Relaxed structures: Ge3As2P

Sheets with different numbers of layers were taken from layered Ge3As2P, stacked as in the bulk. Each sheet stands free in vacuum, and its atoms and in-plane lattice relaxed.

Ge3As2P (C2/m), relaxed in rVV10:
{"group": "C2/m", "cell": {"a": 15.766, "b": 3.836, "c": 9.603, "beta": 101.24}, "sites": [["As", "4i", 0.0307, 0, 0.3359], ["As", "4i", 0.1618, 0.5, 0.0397], ["Ge", "4i", 0.0691, 0, 0.0902], ["Ge", "4i", 0.1283, 0.5, 0.4277], ["Ge", "4i", 0.2479, 0.5, 0.2882], ["P", "4i", 0.1563, 0.5, 0.6814]]}

A sheet of Ge3As2P (C2/m), 1 layer, relaxed in r2SCAN+D3(BJ):
12
Lattice="10.9518 -0.0006 0 -0.6272 3.6537 0 0 0 17.9006" pbc="T T F"
P 4.884 0.838 6.543
As 1.241 2.094 7.098
As 7.89 3.235 7.156
Ge 3.587 2.496 7.609
Ge 6.795 1.166 7.837
Ge 1.159 0.199 8.64
Ge 9.166 3.454 9.26
Ge 3.53 2.487 10.063
Ge 6.738 1.157 10.292
As 2.434 0.418 10.744
As 9.083 1.559 10.802
P 5.441 2.815 11.358

A sheet of Ge3As2P (C2/m), 1 layer, relaxed in rVV10:
12
Lattice="11.1901 -0.0005 0 -0.6409 3.733 0 0 0 17.9006" pbc="T T F"
P 4.992 0.857 6.488
As 1.268 2.139 7.047
As 8.066 3.306 7.115
Ge 3.666 2.551 7.574
Ge 6.94 1.191 7.81
Ge 1.183 0.203 8.628
Ge 9.367 3.529 9.273
Ge 3.609 2.541 10.091
Ge 6.884 1.182 10.327
As 2.484 0.426 10.785
As 9.282 1.593 10.853
P 5.557 2.876 11.413

A sheet of Ge3As2P (C2/m), 2 layers, relaxed in r2SCAN+D3(BJ):
24
Lattice="10.9951 0.0012 0 -0.6291 3.6646 0 0 0 24.5462" pbc="T T F"
P 4.91 0.843 6.481
As 1.258 2.102 7.036
As 7.926 3.247 7.086
Ge 3.608 2.506 7.541
Ge 6.83 1.173 7.766
Ge 1.171 0.201 8.575
Ge 9.212 3.468 9.188
Ge 3.559 2.497 9.992
Ge 6.77 1.162 10.218
As 2.469 0.424 10.673
As 9.117 1.565 10.723
P 5.475 2.826 11.278
P 0.523 1.976 13.269
As 7.876 3.238 13.823
As 4.158 0.714 13.874
Ge 10.223 3.641 14.329
Ge 2.439 2.305 14.554
Ge 7.781 1.336 15.359
Ge 5.456 0.937 15.971
Ge 10.163 3.631 16.781
Ge 2.39 2.297 17.006
As 9.067 1.557 17.46
As 4.74 2.7 17.511
P 1.717 0.295 18.066

A sheet of Ge3As2P (C2/m), 2 layers, relaxed in rVV10:
24
Lattice="11.256 -0.0006 0 -0.6447 3.7552 0 0 0 24.5462" pbc="T T F"
P 5.015 0.861 6.458
As 1.277 2.152 7.01
As 8.096 3.323 7.074
Ge 3.683 2.565 7.535
Ge 6.974 1.197 7.768
Ge 1.184 0.203 8.586
Ge 9.42 3.55 9.225
Ge 3.634 2.557 10.051
Ge 6.92 1.188 10.286
As 2.514 0.432 10.741
As 9.326 1.601 10.799
P 5.594 2.893 11.367
P 0.545 2.027 13.179
As 8.069 3.318 13.747
As 4.271 0.733 13.806
Ge 10.476 3.731 14.26
Ge 2.505 2.363 14.496
Ge 7.976 1.369 15.321
Ge 5.6 0.961 15.96
Ge 10.422 3.722 16.778
Ge 2.457 2.355 17.011
As 9.299 1.596 17.472
As 4.862 2.768 17.536
P 1.769 0.304 18.088
